Relaxed surfaces of Sm2OS2 (P21/c)

Miller indices refer to the conventional cell with roughly a = 8.4 Å, b = 7.1 Å, c = 7.0 Å, beta = 99.0°. A slab's termination, or an adsorbate's site, needn't be the most stable one. Unless it was free, the lattice is the bulk crystal's, which may come from another functional.

A (10-2) slab (12 O, 24 S and 24 Sm atoms), relaxed in r2SCAN:
60
Lattice="7.0717 0 0 0 17.2342 0 0 0 25.8976" pbc="T T F"
S 6.122 1.392 7.867
S 4.485 10.009 7.867
Sm 4.065 3.032 8.566
Sm 6.542 11.649 8.566
O 3.003 1.126 8.707
O 0.533 9.744 8.707
S 5.322 5.504 9.262
S 5.286 14.121 9.262
Sm 6 8.267 9.395
Sm 4.607 16.884 9.395
S 1.671 4.171 9.499
S 1.865 12.788 9.499
Sm 1.045 1.272 9.752
Sm 2.49 9.889 9.752
O 4.09 8.314 10.647
O 6.517 16.932 10.647
Sm 3.158 6.191 10.891
Sm 0.378 14.809 10.891
S 4.567 2.477 11.226
S 6.04 11.094 11.226
S 0.958 7.933 11.354
S 2.578 16.55 11.354
Sm 6.771 4.22 11.554
Sm 3.837 12.837 11.554
O 0.636 2.12 11.872
O 2.9 10.738 11.872
Sm 6.103 0.624 12.732
Sm 4.505 9.241 12.732
S 5.156 6.288 12.833
S 5.452 14.905 12.833
S 1.916 4.981 13.064
S 1.62 13.598 13.064
Sm 2.567 2.028 13.166
Sm 0.969 10.645 13.166
O 4.172 0.531 14.026
O 6.436 9.148 14.026
Sm 0.301 7.049 14.343
Sm 3.235 15.666 14.343
S 6.113 3.336 14.543
S 4.494 11.953 14.543
S 1.031 0.175 14.671
S 2.505 8.792 14.671
Sm 3.913 5.077 15.007
Sm 6.694 13.695 15.007
O 2.981 2.954 15.25
O 0.554 11.572 15.25
Sm 4.581 1.38 16.146
Sm 6.026 9.997 16.146
S 5.401 7.098 16.399
S 5.206 15.715 16.399
Sm 1.072 3.002 16.502
Sm 2.464 11.619 16.502
S 1.75 5.765 16.635
S 1.786 14.382 16.635
O 6.539 1.525 17.19
O 4.069 10.142 17.19
Sm 3.006 8.237 17.331
Sm 0.53 16.854 17.331
S 2.587 1.26 18.031
S 0.949 9.877 18.031

A (10-2) slab with CO added as an adsorbate (1 C, 13 O, 24 S and 24 Sm atoms), relaxed in r2SCAN with the first 40 atoms held:
62
Lattice="7.0717 0 0 0 17.2342 0 0 0 25.8976" pbc="T T F"
S 6.122 1.392 6.617
S 4.485 10.009 6.617
Sm 4.065 3.032 7.316
Sm 6.542 11.649 7.316
O 3.003 1.126 7.457
O 0.533 9.744 7.457
S 5.322 5.504 8.012
S 5.286 14.121 8.012
Sm 6 8.267 8.145
Sm 4.607 16.884 8.145
S 1.671 4.171 8.249
S 1.865 12.788 8.249
Sm 1.045 1.272 8.502
Sm 2.49 9.889 8.502
O 4.09 8.314 9.397
O 6.517 16.932 9.397
Sm 3.158 6.191 9.641
Sm 0.378 14.809 9.641
S 4.567 2.477 9.976
S 6.04 11.094 9.976
S 0.958 7.933 10.104
S 2.578 16.55 10.104
Sm 6.771 4.22 10.304
Sm 3.837 12.837 10.304
O 0.636 2.12 10.622
O 2.9 10.738 10.622
Sm 6.103 0.624 11.482
Sm 4.505 9.241 11.482
S 5.156 6.288 11.583
S 5.452 14.905 11.583
S 1.916 4.981 11.814
S 1.62 13.598 11.814
Sm 2.567 2.028 11.916
Sm 0.969 10.645 11.916
O 4.172 0.531 12.776
O 6.436 9.148 12.776
Sm 0.301 7.049 13.093
Sm 3.235 15.666 13.093
S 6.113 3.336 13.293
S 4.494 11.953 13.293
S 1.031 0.176 13.421
S 2.506 8.797 13.419
Sm 3.908 5.078 13.757
Sm 6.695 13.694 13.757
O 2.982 2.954 13.998
O 0.547 11.571 14
Sm 4.584 1.379 14.895
Sm 6.017 10.001 14.889
S 5.406 7.094 15.144
S 5.207 15.717 15.15
Sm 2.459 11.603 15.248
Sm 1.073 2.998 15.251
S 1.753 5.759 15.397
S 1.788 14.375 15.386
O 6.541 1.524 15.943
O 4.064 10.143 15.952
Sm 3.007 8.231 16.136
Sm 0.532 16.85 16.078
S 2.59 1.257 16.78
S 0.928 9.872 16.788
C 4.731 7.642 18.228
O 5.568 7.404 18.939

A (10-2) slab with CO added as an adsorbate (1 C, 13 O, 24 S and 24 Sm atoms), relaxed in r2SCAN with the first 40 atoms held:
62
Lattice="7.0717 0 0 0 17.2342 0 0 0 25.8976" pbc="T T F"
S 6.122 1.392 6.617
S 4.485 10.009 6.617
Sm 4.065 3.032 7.316
Sm 6.542 11.649 7.316
O 3.003 1.126 7.457
O 0.533 9.744 7.457
S 5.322 5.504 8.012
S 5.286 14.121 8.012
Sm 6 8.267 8.145
Sm 4.607 16.884 8.145
S 1.671 4.171 8.249
S 1.865 12.788 8.249
Sm 1.045 1.272 8.502
Sm 2.49 9.889 8.502
O 4.09 8.314 9.397
O 6.517 16.932 9.397
Sm 3.158 6.191 9.641
Sm 0.378 14.809 9.641
S 4.567 2.477 9.976
S 6.04 11.094 9.976
S 0.958 7.933 10.104
S 2.578 16.55 10.104
Sm 6.771 4.22 10.304
Sm 3.837 12.837 10.304
O 0.636 2.12 10.622
O 2.9 10.738 10.622
Sm 6.103 0.624 11.482
Sm 4.505 9.241 11.482
S 5.156 6.288 11.583
S 5.452 14.905 11.583
S 1.916 4.981 11.814
S 1.62 13.598 11.814
Sm 2.567 2.028 11.916
Sm 0.969 10.645 11.916
O 4.172 0.531 12.776
O 6.436 9.148 12.776
Sm 0.301 7.049 13.093
Sm 3.235 15.666 13.093
S 6.113 3.336 13.293
S 4.494 11.953 13.293
S 1.026 0.171 13.423
S 2.501 8.798 13.423
Sm 3.925 5.052 13.806
Sm 6.693 13.701 13.756
O 2.957 2.938 13.987
O 0.553 11.579 13.997
Sm 4.573 1.394 14.893
Sm 6.023 10.011 14.894
Sm 1.062 2.997 15.246
S 5.402 7.135 15.16
S 5.202 15.719 15.152
Sm 2.461 11.635 15.251
S 1.732 5.767 15.415
S 1.784 14.39 15.388
O 6.531 1.531 15.945
O 4.063 10.16 15.942
Sm 2.99 8.264 16.08
Sm 0.521 16.857 16.082
C 4.612 4.389 16.439
S 2.582 1.267 16.784
S 0.941 9.901 16.784
O 4.863 4.425 17.538
